Relaxed structures from a DFT study of H at the coincidence interface of Rh(111) with β-Si3N4(0001)

They can include metastable forms and reference structures, such as a clean host or a free molecule. Learned potentials proposed many of the starting structures, and made any amorphous part.

A periodic cell (HN96Rh124Si72), relaxed in r2SCAN with the first 67 atoms held:
293
Lattice="13.4368 0 0 -6.7184 11.6366 0 0 0 22.7301" pbc="T T T"
Rh 10.272 2.327 1.402
Rh 6.217 4.758 1.366
Rh -0.51 6.887 1.366
Rh 3.595 9.337 1.402
Rh -5.709 11.634 1.366
Rh -0.433 11.614 1.402
Rh -0.466 2.345 1.535
Rh 4.921 2.306 1.535
Rh 8.904 4.659 1.485
Rh 2.261 6.991 1.535
Rh -1.768 9.264 1.485
Rh 6.298 9.356 1.485
Rh 11.728 0.051 1.618
Rh 7.529 2.377 1.618
Rh 0.896 9.215 1.618
Rh 3.647 0.031 1.661
Rh 8.957 0.002 1.681
Rh 2.267 2.318 1.717
Rh -1.8 4.586 1.661
Rh 0.871 4.637 1.717
Rh 3.578 4.687 1.717
Rh -3.114 6.835 1.651
Rh 4.869 7.025 1.661
Rh 7.474 7.039 1.651
Rh -4.362 9.404 1.651
N 11.208 1.064 20.898
N 2.041 1.397 20.892
N 6.912 1.42 20.898
N 4.489 4.951 20.892
N 0.186 5.294 20.892
N 8.804 5.269 20.897
N -2.246 8.872 20.897
N 6.876 9.138 20.897
N 2.033 9.158 20.898
Si 5.164 1.6 20.961
Si -1.199 2.488 20.961
Si 9.484 3.67 20.998
Si -1.53 5.523 21.014
Si 5.545 6.323 21.014
Si 2.751 7.554 20.961
Si 5.152 9.348 20.998
Si -1.201 10.26 20.998
Si -4.018 11.432 21.014
N -2.229 3.908 21.07
N 4.496 7.736 21.07
N -2.269 11.634 21.07
N 2.239 3.881 22.198
N 8.957 0.002 22.286
Si 10.708 0.246 22.33
Si 7.87 1.396 22.33
Si 1.521 2.25 22.301
N -0.155 2.424 22.279
N 4.697 2.535 22.279
Si 4.01 4.075 22.301
Si 1.185 5.318 22.301
N 2.175 6.682 22.279
N -4.48 7.76 22.282
Si 1.574 10 22.33
N 9.006 2.753 22.417
Si 8.342 6.039 22.371
N 6.59 6.101 22.415
N -1.86 6.539 22.415
Si -2.683 8.087 22.371
Si 7.775 9.152 22.371
N 4.597 10.22 22.417
N -0.169 10.305 22.417
N -4.733 10.638 22.415
Rh 6.295 1.536 3.692
Rh 11.633 1.557 3.686
Rh 2.263 8.564 3.692
Rh 7.625 8.572 3.75
Rh 0.898 1.538 3.77
Rh 3.64 1.555 3.823
Rh 8.968 1.568 3.796
Rh -0.46 3.843 3.83
Rh 4.963 3.881 3.761
Rh 7.617 3.889 3.812
Rh 10.309 3.863 3.807
Rh -1.769 6.197 3.794
Rh 0.894 6.228 3.76
Rh 3.572 6.247 3.823
Rh 6.265 6.204 3.794
Rh 8.937 6.188 3.753
Rh -3.088 8.522 3.751
Rh -0.438 8.524 3.809
Rh 4.925 8.553 3.794
Rh -4.459 10.881 3.794
Rh -1.754 10.867 3.813
Rh 0.898 10.857 3.8
Rh 3.609 10.863 3.796
Rh 6.297 10.868 3.809
Rh 2.251 3.893 3.886
Rh -4.457 7.763 5.887
Rh -0.437 0.789 5.973
Rh 2.25 0.792 5.955
Rh 4.977 0.79 5.986
Rh 7.643 0.793 5.953
Rh 10.328 0.772 5.951
Rh -1.775 3.083 5.993
Rh 0.895 3.112 6.015
Rh 3.614 3.086 6.013
Rh 6.297 3.092 5.992
Rh 8.984 3.118 5.999
Rh -3.121 5.44 5.967
Rh -0.408 5.448 5.959
Rh 4.942 5.417 5.952
Rh 7.623 5.433 5.969
Rh 2.273 5.462 6.025
Rh -1.758 7.76 5.973
Rh 0.933 7.773 5.974
Rh 3.585 7.782 5.979
Rh 6.295 7.768 5.961
Rh -5.792 10.098 5.971
Rh -3.102 10.082 5.974
Rh -0.423 10.084 6.01
Rh 2.248 10.084 5.958
Rh 4.961 10.082 5.978
Rh 0.9 0.016 8.137
Rh 3.589 0.031 8.1
Rh 8.989 0.008 8.132
Rh 6.295 4.636 8.141
Rh -1.722 4.681 8.1
Rh -3.144 7.013 8.14
Rh -0.376 7.014 8.143
Rh 4.938 6.952 8.094
Rh 7.675 7.011 8.133
Rh -4.443 9.269 8.136
Rh 3.58 9.314 8.141
Rh 6.301 0.051 8.153
Rh 2.251 2.334 8.166
Rh 10.364 2.318 8.159
Rh 7.683 2.381 8.212
Rh 3.616 4.644 8.159
Rh 0.93 4.679 8.175
Rh 9.016 4.68 8.181
Rh -1.769 9.336 8.201
Rh 6.296 9.278 8.18
Rh 4.995 11.607 8.157
Rh -0.401 2.337 8.274
Rh 4.95 2.347 8.274
Rh 2.263 7.007 8.306
Rh 0.94 9.304 8.264
Rh 6.337 6.219 10.19
Rh -1.781 6.288 10.187
Rh 4.761 8.407 10.248
Rh -4.483 10.811 10.175
Rh 2.262 3.88 10.296
Rh 10.499 3.867 10.288
Rh 3.611 10.833 10.26
Rh 0.925 10.916 10.28
Rh -1.798 11.019 10.31
Rh 11.683 1.405 10.369
Rh 6.435 1.618 10.373
Rh 9.046 1.575 10.358
Rh 3.515 6.091 10.447
Rh 9.017 6.217 10.448
Rh -0.391 8.598 10.407
Rh 0.957 1.47 10.501
Rh 3.568 1.698 10.499
Rh -0.277 3.829 10.531
Rh 5.014 3.924 10.536
Rh 7.706 3.944 10.486
Rh 0.853 6.248 10.537
Rh 7.634 8.497 10.47
Rh -3.104 8.562 10.482
Rh 6.295 10.764 10.463
H 2.263 9.636 11.565
Si 2.655 7.461 12.215
N 2.064 1.369 12.284
Si 9.3 3.672 12.323
N 4.473 4.982 12.273
N 0.119 5.269 12.279
N 8.589 5.252 12.262
Si -1.602 5.57 12.319
Si 5.516 6.378 12.298
N 4.46 7.837 12.323
N -2.248 8.739 12.337
N 6.914 9.269 12.272
Si 5.194 9.478 12.293
Si -1.184 10.075 12.343
Si -4.037 11.374 12.317
N 11.181 1.23 12.384
N 6.751 1.375 12.396
Si 5.064 1.567 12.368
Si -1.22 2.589 12.369
N 11.057 3.96 12.382
N 1.972 9.051 12.366
N -2.257 11.508 12.387
N 2.212 3.886 13.591
N 2.206 11.619 13.604
Si 10.67 0.241 13.668
Si 7.852 1.383 13.678
Si 1.534 2.282 13.676
Si 3.94 4.089 13.675
Si 1.162 5.275 13.675
Si 8.175 6.157 13.686
N 2.189 6.692 13.722
N 8.903 7.745 13.66
Si -2.797 7.923 13.735
Si 7.898 9.179 13.699
Si 1.518 10.009 13.728
N 4.687 10.284 13.735
N -0.201 2.503 13.768
N 4.607 2.475 13.774
N 8.86 2.819 13.755
N -2.068 6.352 13.791
N 6.458 6.369 13.756
N -0.219 10.15 13.774
N -4.517 10.576 13.777
N 1.982 1.419 15.148
N 4.455 4.914 15.146
N 8.678 5.29 15.143
N 4.442 7.77 15.137
N 4.455 0 15.16
N 11.172 1.037 15.162
N 6.91 1.414 15.17
Si 5.166 1.611 15.187
Si -1.226 2.452 15.184
Si 9.407 3.686 15.172
N 11.164 3.869 15.155
N 0.197 5.308 15.152
Si -1.556 5.477 15.197
Si 5.474 6.349 15.183
Si 2.698 7.565 15.151
N -2.274 8.786 15.18
N 1.988 9.169 15.178
N 6.91 9.195 15.157
Si 5.161 9.381 15.164
Si -1.235 10.205 15.192
Si -4.013 11.452 15.19
Si 10.683 0.19 16.597
Si 7.898 1.416 16.599
Si 1.509 2.268 16.593
N -0.242 2.44 16.618
N 4.696 2.469 16.623
N 8.921 2.85 16.623
N 2.219 3.878 16.579
Si 3.968 4.071 16.594
Si 1.18 5.298 16.591
Si 8.22 6.146 16.595
N -2.029 6.339 16.639
N 6.468 6.325 16.62
N 2.209 6.726 16.602
N 8.931 7.755 16.602
Si -2.758 7.944 16.62
Si 7.893 9.177 16.6
Si 1.507 10.026 16.609
N -0.246 10.195 16.629
N 4.692 10.223 16.619
N -4.516 10.609 16.632
N 2.217 11.634 16.588
N 11.197 1.024 18.043
N 1.987 1.409 18.037
N 6.928 1.438 18.048
N 4.484 4.909 18.038
N 0.207 5.323 18.041
N 8.704 5.288 18.04
Si 2.718 7.564 18.05
N 1.986 9.168 18.046
N 6.921 9.196 18.049
Si 5.174 1.609 18.064
Si -1.216 2.459 18.062
Si 9.436 3.688 18.07
N 11.183 3.88 18.087
Si -1.546 5.492 18.089
Si 5.509 6.34 18.081
N 4.467 7.757 18.079
N -2.242 8.788 18.056
Si 5.171 9.366 18.07
Si -1.218 10.219 18.08
Si -4.007 11.441 18.083
N -2.257 11.635 18.087
N 8.951 0 19.507
Si 10.7 0.183 19.482
Si 7.919 1.425 19.479
Si 1.517 2.268 19.475
N -0.233 2.451 19.491
N 4.701 2.46 19.496
N 8.955 2.845 19.523
N 2.232 3.88 19.489
Si 3.986 4.067 19.477
Si 1.196 5.306 19.474
Si 8.25 6.143 19.489
N 6.5 6.318 19.527
N -2.015 6.357 19.536
N 2.23 6.729 19.49
N 8.949 7.757 19.513
Si -2.741 7.958 19.498
Si 7.902 9.171 19.489
Si 1.517 10.03 19.482
N -0.231 10.219 19.523
N 4.691 10.211 19.523
N -4.511 10.6 19.532

A slab (HN96Rh125Si72), relaxed in r2SCAN with the first 67 atoms held:
294
Lattice="13.4368 0 0 -6.7184 11.6366 0 0 0 34" pbc="T T F"
N 11.208 1.063 15.329
N 2.041 1.396 15.323
N 6.912 1.42 15.329
N 4.489 4.951 15.323
N 0.187 5.293 15.323
N 8.804 5.268 15.328
N -2.246 8.872 15.328
N 6.876 9.137 15.328
N 2.033 9.157 15.329
Si 5.164 1.599 15.392
Si -1.199 2.487 15.392
Si 9.484 3.669 15.429
Si -1.53 5.523 15.445
Si 5.546 6.323 15.445
Si 2.751 7.554 15.392
Si 5.152 9.348 15.429
Si -1.201 10.26 15.429
Si -4.018 11.432 15.445
N -2.229 3.907 15.501
N 4.496 7.736 15.501
N -2.269 11.634 15.501
N 2.239 3.88 16.629
N 8.957 0.001 16.717
Si 1.521 2.249 16.732
N -0.155 2.424 16.71
N 4.697 2.535 16.71
Si 4.01 4.074 16.732
Si 1.185 5.317 16.732
N 2.175 6.682 16.71
N -4.48 7.759 16.713
Si 10.708 0.245 16.761
Si 7.87 1.396 16.761
N 9.006 2.753 16.848
Si 8.342 6.039 16.802
N 6.59 6.101 16.846
N -1.86 6.539 16.846
Si -2.683 8.087 16.802
Si 7.775 9.151 16.802
Si 1.574 9.999 16.761
N 4.597 10.22 16.848
N -0.169 10.304 16.848
N -4.733 10.638 16.846
Rh 6.217 4.757 18.527
Rh -0.51 6.887 18.527
Rh -5.709 11.633 18.527
Rh 10.272 2.327 18.563
Rh 8.904 4.658 18.646
Rh -1.767 9.263 18.646
Rh 3.595 9.336 18.563
Rh 6.298 9.356 18.646
Rh -0.433 11.614 18.563
Rh -0.466 2.344 18.696
Rh 4.921 2.306 18.696
Rh 2.261 6.99 18.696
Rh 3.647 0.03 18.823
Rh 8.957 0.001 18.842
Rh 11.728 0.05 18.779
Rh 7.529 2.376 18.779
Rh -1.799 4.586 18.823
Rh -3.114 6.835 18.813
Rh 4.869 7.025 18.823
Rh 7.474 7.038 18.813
Rh 0.896 9.214 18.779
Rh -4.362 9.404 18.813
Rh 2.267 2.317 18.878
Rh 0.871 4.637 18.878
Rh 3.578 4.686 18.878
H 2.209 9.732 5.934
N 4.47 0.004 6.504
N 11.186 3.875 6.497
N 4.494 7.77 6.506
N 11.188 1.033 6.694
N 2.018 1.432 6.7
N 6.935 1.401 6.692
N 4.456 4.948 6.71
N 0.208 5.279 6.703
N 8.74 5.314 6.705
Si 2.709 7.563 6.697
N -2.244 8.796 6.711
N 2.03 9.146 6.742
N 6.95 9.198 6.713
Si 5.352 1.451 6.943
Si 12.002 2.393 6.943
Si 9.498 3.926 6.949
Si 5.297 6.293 6.949
Si 2.775 0.046 6.955
Si -1.372 5.321 6.953
Si 5.371 9.186 6.981
Si -1.448 10.159 6.968
N 8.957 0.001 8.059
Si 10.712 0.186 8.069
Si 7.921 1.428 8.059
Si 1.524 2.285 8.066
N 2.232 3.886 8.094
Si 3.971 4.077 8.067
Si 1.195 5.301 8.068
Si 8.246 6.163 8.073
N 2.232 6.744 8.145
N -4.479 7.763 8.102
Si -2.741 7.941 8.076
Si 7.93 9.18 8.078
Si 1.518 10.063 8.136
N 4.667 2.431 8.155
N -0.245 2.504 8.157
N 9.001 2.834 8.161
N -2.06 6.298 8.17
N 6.484 6.385 8.17
N 4.655 10.177 8.171
N -0.238 10.26 8.173
N -4.425 10.593 8.173
N 4.48 0.004 9.566
N 11.22 0.996 9.581
N 1.966 1.422 9.582
N 6.964 1.467 9.575
Si 5.213 1.62 9.626
Si -1.213 2.44 9.629
Si 9.428 3.712 9.637
N 11.191 3.879 9.565
N 4.502 4.88 9.583
N 0.233 5.343 9.586
N 8.684 5.299 9.588
Si -1.511 5.493 9.642
Si 5.51 6.316 9.64
Si 2.719 7.585 9.593
N 4.481 7.756 9.563
N -2.212 8.753 9.592
N 1.97 9.18 9.579
N 6.96 9.231 9.592
Si 5.21 9.368 9.642
Si -1.219 10.194 9.65
Si -4.007 11.472 9.643
N 8.955 0 11.018
Si 10.702 0.185 11.028
Si 7.924 1.422 11.025
Si 1.526 2.278 11.028
N -0.229 2.453 11.048
N 4.708 2.461 11.047
N 2.236 3.884 11.032
Si 3.982 4.07 11.027
Si 1.203 5.306 11.024
Si 8.245 6.155 11.035
N 2.236 6.737 11.032
N 8.955 7.76 11.039
Si -2.738 7.945 11.038
Si 7.921 9.178 11.036
Si 1.526 10.034 11.036
N 8.953 2.85 11.06
N -2.017 6.338 11.066
N 6.493 6.331 11.065
N -0.227 10.21 11.065
N 4.702 10.214 11.064
N -4.483 10.608 11.066
N 4.475 0 12.51
N 11.211 1.024 12.47
N 1.995 1.41 12.47
N 6.943 1.443 12.468
Si 5.188 1.609 12.495
Si -1.205 2.462 12.496
Si 9.45 3.694 12.514
N -2.241 3.884 12.511
N 4.5 4.906 12.471
N 0.221 5.331 12.47
N 8.719 5.291 12.478
Si -1.53 5.495 12.522
Si 5.521 6.337 12.521
Si 2.733 7.568 12.487
N 4.482 7.757 12.51
N -2.224 8.787 12.479
N 1.998 9.171 12.47
N 6.938 9.201 12.479
Si 5.189 9.363 12.516
Si -1.207 10.219 12.518
Si -3.994 11.447 12.523
N 8.957 0.001 13.931
Si 10.705 0.185 13.914
Si 7.923 1.423 13.913
Si 1.524 2.27 13.911
N -0.227 2.453 13.921
N 4.707 2.459 13.921
N 2.238 3.881 13.92
Si 3.99 4.067 13.911
Si 1.201 5.306 13.91
Si 8.258 6.146 13.927
N 2.236 6.73 13.917
N -4.48 7.759 13.941
Si -2.734 7.96 13.928
Si 7.909 9.171 13.927
Si 1.525 10.031 13.915
N 8.962 2.843 13.952
N 6.509 6.32 13.961
N -2.009 6.358 13.961
N -0.224 10.22 13.954
N 4.696 10.213 13.954
N -4.502 10.6 13.961
Rh 6.285 1.526 20.85
Rh 11.618 1.544 20.849
Rh 2.249 8.556 20.849
Rh 0.89 1.524 20.922
Rh 4.948 3.884 20.922
Rh 0.877 6.217 20.921
Rh 8.921 6.185 20.914
Rh -3.104 8.508 20.913
Rh 4.916 8.554 20.949
Rh 7.617 8.569 20.913
Rh 3.631 1.54 20.979
Rh 8.952 1.555 20.959
Rh -0.479 3.837 20.98
Rh 2.238 3.872 21.031
Rh 7.598 3.89 20.963
Rh 10.286 3.852 20.952
Rh -1.786 6.183 20.963
Rh 3.565 6.248 20.98
Rh 6.25 6.205 20.964
Rh -0.453 8.508 20.964
Rh 0.889 10.848 20.958
Rh -4.467 10.873 20.964
Rh -1.767 10.855 20.953
Rh 3.593 10.857 20.961
Rh 6.292 10.863 20.966
Rh -0.441 0.771 23.133
Rh 2.244 0.773 23.149
Rh 4.942 0.772 23.14
Rh 7.616 0.774 23.129
Rh 10.303 0.767 23.128
Rh 6.266 3.104 23.133
Rh 8.947 3.104 23.143
Rh 11.637 3.082 23.143
Rh -0.449 5.419 23.149
Rh 4.921 5.428 23.148
Rh 10.289 5.416 23.131
Rh 0.89 7.746 23.134
Rh 3.574 7.767 23.14
Rh 6.268 7.768 23.129
Rh 8.957 7.752 23.092
Rh -3.122 10.073 23.132
Rh -0.45 10.067 23.144
Rh 2.234 10.079 23.13
Rh 4.938 10.086 23.145
Rh 0.886 3.099 23.166
Rh 3.585 3.09 23.166
Rh 2.244 5.433 23.165
Rh 7.595 5.434 23.152
Rh -1.791 7.733 23.152
Rh -5.806 10.09 23.155
Rh -0.458 2.318 25.312
Rh 2.241 2.321 25.338
Rh 4.934 2.315 25.312
Rh 7.611 2.316 25.323
Rh 10.294 2.318 25.304
Rh -1.798 4.643 25.324
Rh 0.894 4.646 25.338
Rh 3.58 4.65 25.336
Rh 6.268 4.643 25.323
Rh 8.953 4.648 25.318
Rh -3.144 6.972 25.298
Rh -0.443 6.976 25.323
Rh 2.241 6.986 25.311
Rh 4.925 6.983 25.323
Rh 7.614 6.985 25.297
Rh -4.472 9.298 25.3
Rh -1.789 9.3 25.32
Rh 0.9 9.303 25.323
Rh 3.584 9.31 25.304
Rh 6.272 9.305 25.32
Rh -5.828 11.634 25.324
Rh -3.129 11.627 25.324
Rh -0.444 11.627 25.304
Rh 2.239 11.629 25.312
Rh 4.924 11.635 25.324
Rh 0.894 1.547 27.475
Rh 3.587 1.544 27.479
Rh 6.271 1.543 27.471
Rh 8.954 1.544 27.47
Rh 11.64 1.55 27.471
Rh -0.455 3.873 27.481
Rh 2.239 3.876 27.492
Rh 4.926 3.875 27.475
Rh 7.612 3.877 27.477
Rh 10.298 3.877 27.475
Rh -1.791 6.205 27.46
Rh 0.896 6.205 27.474
Rh 3.584 6.208 27.479
Rh 6.272 6.202 27.46
Rh 8.956 6.206 27.46
Rh -3.139 8.528 27.461
Rh -0.449 8.528 27.479
Rh 2.243 8.532 27.471
Rh 4.927 8.532 27.475
Rh 7.617 8.528 27.463
Rh -4.483 10.858 27.462
Rh -1.791 10.856 27.476
Rh 0.899 10.857 27.471
Rh 3.581 10.862 27.472
Rh 6.271 10.859 27.478

A slab (HN96Rh125Si72), relaxed in r2SCAN with the first 67 atoms held:
294
Lattice="13.4368 0 0 -6.7184 11.6366 0 0 0 34" pbc="T T F"
N 11.208 1.063 15.329
N 2.041 1.396 15.323
N 6.912 1.42 15.329
N 4.489 4.951 15.323
N 0.187 5.293 15.323
N 8.804 5.268 15.328
N -2.246 8.872 15.328
N 6.876 9.137 15.328
N 2.033 9.157 15.329
Si 5.164 1.599 15.392
Si -1.199 2.487 15.392
Si 9.484 3.669 15.429
Si -1.53 5.523 15.445
Si 5.546 6.323 15.445
Si 2.751 7.554 15.392
Si 5.152 9.348 15.429
Si -1.201 10.26 15.429
Si -4.018 11.432 15.445
N -2.229 3.907 15.501
N 4.496 7.736 15.501
N -2.269 11.634 15.501
N 2.239 3.88 16.629
N 8.957 0.001 16.717
Si 1.521 2.249 16.732
N -0.155 2.424 16.71
N 4.697 2.535 16.71
Si 4.01 4.074 16.732
Si 1.185 5.317 16.732
N 2.175 6.682 16.71
N -4.48 7.759 16.713
Si 10.708 0.245 16.761
Si 7.87 1.396 16.761
N 9.006 2.753 16.848
Si 8.342 6.039 16.802
N 6.59 6.101 16.846
N -1.86 6.539 16.846
Si -2.683 8.087 16.802
Si 7.775 9.151 16.802
Si 1.574 9.999 16.761
N 4.597 10.22 16.848
N -0.169 10.304 16.848
N -4.733 10.638 16.846
Rh 6.217 4.757 18.527
Rh -0.51 6.887 18.527
Rh -5.709 11.633 18.527
Rh 10.272 2.327 18.563
Rh 8.904 4.658 18.646
Rh -1.767 9.263 18.646
Rh 3.595 9.336 18.563
Rh 6.298 9.356 18.646
Rh -0.433 11.614 18.563
Rh -0.466 2.344 18.696
Rh 4.921 2.306 18.696
Rh 2.261 6.99 18.696
Rh 3.647 0.03 18.823
Rh 8.957 0.001 18.842
Rh 11.728 0.05 18.779
Rh 7.529 2.376 18.779
Rh -1.799 4.586 18.823
Rh -3.114 6.835 18.813
Rh 4.869 7.025 18.823
Rh 7.474 7.038 18.813
Rh 0.896 9.214 18.779
Rh -4.362 9.404 18.813
Rh 2.267 2.317 18.878
Rh 0.871 4.637 18.878
Rh 3.578 4.686 18.878
N 4.478 -0.001 6.501
N -2.242 3.881 6.501
N 4.48 7.76 6.501
N 11.188 1.04 6.7
N 2.023 1.425 6.703
N 6.942 1.414 6.7
N 4.473 4.921 6.702
N 0.22 5.294 6.702
N 8.74 5.308 6.707
N -2.248 8.797 6.707
N 2.022 9.186 6.7
N 6.943 9.172 6.707
Si 5.36 1.446 6.943
Si 12.006 2.394 6.943
Si 2.786 7.801 6.943
Si 5.361 9.204 6.95
Si 2.787 0.04 6.951
Si 9.504 3.922 6.95
Si -1.36 5.326 6.951
Si 5.29 6.275 6.951
Si -1.43 10.151 6.95
N 8.957 0.001 8.094
Si 10.697 0.184 8.063
Si 7.928 1.417 8.063
Si 1.528 2.28 8.064
N 2.239 3.88 8.095
Si 3.98 4.064 8.064
Si 1.209 5.296 8.064
Si 8.245 6.16 8.07
N -4.48 7.759 8.101
Si -2.739 7.942 8.07
Si 7.929 9.175 8.07
Si 1.527 10.039 8.063
N 4.666 2.42 8.158
N -0.239 2.508 8.159
N 9.007 2.833 8.166
N -2.054 6.299 8.169
N 6.48 6.388 8.169
N 2.289 6.712 8.158
N 4.666 10.179 8.166
N -0.239 10.266 8.166
N -4.429 10.59 8.169
N 4.478 0.001 9.572
N 11.225 0.995 9.582
N 1.965 1.418 9.584
N 6.963 1.469 9.582
Si 5.214 1.614 9.627
Si -1.211 2.436 9.627
Si 9.432 3.711 9.636
N -2.241 3.88 9.572
N 4.508 4.875 9.584
N 0.243 5.347 9.584
N 8.684 5.298 9.59
Si -1.506 5.494 9.639
Si 5.508 6.316 9.639
Si 2.713 7.59 9.627
N 4.478 7.759 9.572
N -2.212 8.753 9.59
N 1.965 9.177 9.582
N 6.963 9.226 9.59
Si 5.214 9.372 9.636
Si -1.211 10.194 9.636
Si -4.005 11.467 9.639
N 8.957 0.001 11.034
Si 10.702 0.186 11.024
Si 7.925 1.42 11.024
Si 1.527 2.274 11.025
N 2.239 3.88 11.037
Si 3.985 4.066 11.025
Si 1.204 5.299 11.025
Si 8.246 6.154 11.032
N 2.236 6.729 11.05
N -4.479 7.759 11.044
Si -2.734 7.946 11.032
Si 7.923 9.177 11.032
Si 1.526 10.035 11.024
N -0.227 2.453 11.05
N 4.707 2.458 11.05
N 8.956 2.85 11.063
N -2.011 6.339 11.067
N 6.493 6.332 11.067
N -0.227 10.212 11.063
N 4.707 10.215 11.063
N -4.483 10.606 11.067
N 4.475 -0.001 12.518
N 11.213 1.024 12.472
N 1.995 1.408 12.472
N 6.943 1.444 12.472
Si 5.189 1.607 12.495
Si -1.205 2.461 12.495
Si 9.451 3.693 12.512
N -2.24 3.884 12.518
N 4.501 4.905 12.472
N 0.22 5.326 12.472
N 8.72 5.292 12.479
Si -1.53 5.494 12.52
Si 5.521 6.337 12.52
Si 2.732 7.572 12.495
N 4.481 7.757 12.518
N -2.224 8.787 12.48
N 1.997 9.173 12.472
N 6.939 9.198 12.479
Si 5.189 9.364 12.512
Si -1.205 10.22 12.512
Si -3.993 11.446 12.52
N 8.957 0.001 13.941
Si 10.706 0.185 13.911
Si 7.924 1.424 13.911
Si 1.523 2.269 13.908
N -0.227 2.453 13.924
N 4.707 2.458 13.924
N 2.239 3.88 13.927
Si 3.992 4.066 13.908
Si 1.202 5.305 13.908
Si 8.258 6.146 13.923
N 2.235 6.729 13.924
N -4.48 7.759 13.948
Si -2.733 7.96 13.923
Si 7.91 9.171 13.924
Si 1.524 10.032 13.911
N 8.962 2.843 13.956
N 6.508 6.32 13.964
N -2.008 6.358 13.964
N -0.225 10.221 13.956
N 4.698 10.213 13.956
N -4.502 10.599 13.964
Rh 11.618 1.545 20.849
Rh 0.889 1.526 20.924
Rh 6.285 1.527 20.85
Rh 4.947 3.885 20.923
Rh 0.877 6.217 20.922
Rh 8.921 6.185 20.913
Rh -3.104 8.508 20.912
Rh 2.248 8.555 20.85
Rh 4.914 8.554 20.95
Rh 7.616 8.57 20.912
Rh 3.631 1.542 20.98
Rh 8.952 1.556 20.958
Rh -0.478 3.837 20.98
Rh 2.239 3.873 21.034
Rh 7.598 3.89 20.963
Rh 10.287 3.852 20.952
Rh -1.784 6.182 20.963
Rh 3.563 6.248 20.98
Rh 6.249 6.203 20.964
Rh -0.453 8.507 20.965
Rh 0.888 10.848 20.957
Rh -4.468 10.874 20.961
Rh -1.767 10.855 20.952
Rh 3.592 10.857 20.96
Rh 6.291 10.864 20.965
Rh -0.44 0.771 23.133
Rh 2.244 0.77 23.143
Rh 4.942 0.771 23.14
Rh 7.616 0.774 23.128
Rh 10.303 0.767 23.127
Rh 6.265 3.105 23.134
Rh 8.947 3.104 23.143
Rh 11.637 3.083 23.143
Rh 10.29 5.416 23.13
Rh -1.794 7.735 23.146
Rh 0.89 7.746 23.136
Rh 3.574 7.766 23.142
Rh 6.271 7.769 23.122
Rh 8.957 7.752 23.092
Rh -3.122 10.074 23.13
Rh -0.45 10.067 23.143
Rh 2.234 10.079 23.129
Rh 4.938 10.086 23.144
Rh 0.887 3.099 23.169
Rh 3.585 3.09 23.17
Rh -0.449 5.42 23.151
Rh 2.244 5.434 23.168
Rh 4.921 5.428 23.151
Rh 7.595 5.434 23.151
Rh -5.806 10.091 23.154
Rh 0.891 -0.001 25.322
Rh -0.458 2.319 25.312
Rh 2.241 2.324 25.34
Rh 4.933 2.316 25.312
Rh 7.611 2.316 25.321
Rh 10.294 2.318 25.302
Rh -1.798 4.644 25.324
Rh 0.896 4.646 25.346
Rh 6.267 4.643 25.323
Rh 8.953 4.649 25.316
Rh 3.578 4.652 25.344
Rh -3.142 6.973 25.296
Rh -0.443 6.976 25.323
Rh 2.241 6.984 25.318
Rh 4.923 6.982 25.324
Rh 7.613 6.986 25.296
Rh -4.472 9.298 25.298
Rh -1.789 9.299 25.318
Rh 0.9 9.303 25.323
Rh 3.583 9.309 25.304
Rh 6.271 9.305 25.318
Rh -3.13 11.628 25.323
Rh -0.444 11.628 25.302
Rh 2.239 11.63 25.309
Rh 4.924 11.635 25.322
Rh 0.891 1.544 27.474
Rh 3.59 1.541 27.477
Rh 6.273 1.541 27.47
Rh 8.954 1.544 27.468
Rh 11.638 1.548 27.47
Rh 2.239 3.844 27.52
Rh -0.471 3.866 27.485
Rh 4.942 3.867 27.479
Rh 7.615 3.876 27.476
Rh 10.295 3.876 27.474
Rh -1.796 6.204 27.459
Rh 0.869 6.219 27.5
Rh 3.613 6.223 27.506
Rh 6.277 6.201 27.459
Rh 8.957 6.207 27.458
Rh -3.14 8.528 27.46
Rh -0.45 8.533 27.477
Rh 2.242 8.545 27.473
Rh 4.929 8.537 27.474
Rh 7.619 8.529 27.461
Rh -4.483 10.856 27.46
Rh -1.792 10.854 27.475
Rh 0.899 10.859 27.469
Rh 3.581 10.863 27.47
Rh 6.272 10.858 27.477
H 2.246 5.43 28.458
